Relaxed point defects in Bi2Ca6S9 (C2/c)

Each is one defect in a periodic cell, named by the atoms that it adds and removes. Nearby atoms may have rearranged, and its site needn't be the most stable one. Unless it was free, the lattice is the bulk crystal's, which may come from another functional.

One S vacancy (Bi8Ca24S35), relaxed in r2SCAN:
67
Lattice="1.8118 6.081 10.3508 -1.8118 6.081 -10.3508 -13.3427 12.162 0.0093" pbc="T T T"
S -7.849 10.237 -6.851
S -14.516 16.305 -6.886
Ca -5.991 12.183 -6.009
Ca -12.671 18.258 -6.009
S -4.238 10.122 -5.254
S -10.901 12.157 -5.172
S -10.913 16.203 -5.245
Ca -2.373 4.037 -4.334
Ca -2.462 8.15 -4.333
Ca -9.046 10.109 -4.287
Ca -9.159 14.241 -4.275
S -0.667 6.18 -3.493
S -7.342 12.267 -3.475
S -0.641 10.145 -3.419
S -7.294 16.209 -3.443
Bi -5.472 6.206 -2.632
Bi -5.469 14.034 -2.589
Bi -12.126 20.115 -2.587
Bi -12.202 12.322 -2.418
S -3.624 4.075 -1.745
S -3.626 7.975 -1.707
S -10.306 10.143 -1.698
S -3.527 12.27 -1.668
S -10.25 18.347 -1.678
S -10.3 14.095 -1.643
Ca -1.831 2.167 -0.899
Ca -8.442 8.161 -0.867
Ca -1.982 10.014 -0.933
Ca -8.538 16.2 -0.86
Ca -1.747 6.057 -0.841
Ca -8.432 12.142 -0.825
S -0.016 8.151 -0.077
S -6.674 14.203 -0.076
S -6.671 6.081 0.005
S -6.669 10.122 0.085
S -13.327 16.173 0.086
Ca -4.91 12.182 0.834
Ca -4.805 8.124 0.869
Ca -11.36 14.31 0.942
Ca -4.901 16.163 0.876
Ca -11.595 18.267 0.85
Ca -11.512 22.157 0.909
S -3.093 5.977 1.687
S -3.042 10.229 1.652
S -9.815 12.054 1.677
S -3.037 14.181 1.707
S -9.717 16.349 1.717
S -9.719 20.249 1.755
Bi -1.141 12.002 2.428
Bi -1.217 4.209 2.597
Bi -7.874 10.29 2.599
Bi -7.87 18.118 2.641
S -12.701 14.179 3.428
S -6.049 8.115 3.453
S -6.001 12.057 3.484
S -12.676 18.144 3.503
Ca -4.184 10.083 4.284
Ca -4.297 14.215 4.296
Ca -10.88 16.174 4.343
Ca -10.97 20.287 4.344
S -2.442 12.167 5.181
S -2.43 8.121 5.255
S -9.104 14.203 5.263
Ca -0.672 6.066 6.019
Ca -7.352 12.141 6.018
S 1.173 8.019 6.895
S -5.494 14.087 6.86
